Relaxed surfaces of WSSe (Pnnm)

Miller indices refer to the conventional cell with roughly a = 12.9 Å, b = 5.6 Å, c = 3.2 Å. A slab's termination, or an adsorbate's site, needn't be the most stable one. Unless it was free, the lattice is the bulk crystal's, which may come from another functional.

A (100) slab (4 S, 4 Se and 4 W atoms), relaxed in r2SCAN+rVV10:
12
Lattice="3.2343 0 0 0 5.5885 0 0 0 24.6151" pbc="T T F"
Se 0 1.79 7.358
S 1.617 4.588 7.557
W 1.617 0.861 9.071
W 0 3.656 9.073
S 0 1.795 10.588
Se 1.617 4.582 10.788
Se 1.617 1.006 13.828
S 0 3.793 14.027
W 0 1.932 15.542
W 1.617 4.728 15.544
S 1.617 1 17.058
Se 0 3.798 17.257

A (100) slab (8 S, 8 Se and 8 W atoms), relaxed in r2SCAN+rVV10 with the first 12 atoms held:
24
Lattice="3.2343 0 0 0 5.5885 0 0 0 37.51" pbc="T T F"
Se 1.617 1.003 13.817
S 0 3.788 14.014
W 0 1.929 15.532
W 1.617 4.723 15.53
S 1.617 0.994 17.048
Se 0 3.797 17.245
Se 0 1.791 20.265
S 1.617 4.595 20.462
W 1.617 0.866 21.98
W 0 3.66 21.978
S 0 1.8 23.496
Se 1.617 4.586 23.693
Se 0 1.79 7.358
S 1.617 4.588 7.557
W 1.617 0.861 9.071
W 0 3.656 9.073
S 0 1.795 10.588
Se 1.617 4.582 10.788
Se 1.617 1.006 26.723
S 0 3.793 26.922
W 0 1.932 28.437
W 1.617 4.728 28.439
S 1.617 1 29.953
Se 0 3.798 30.152
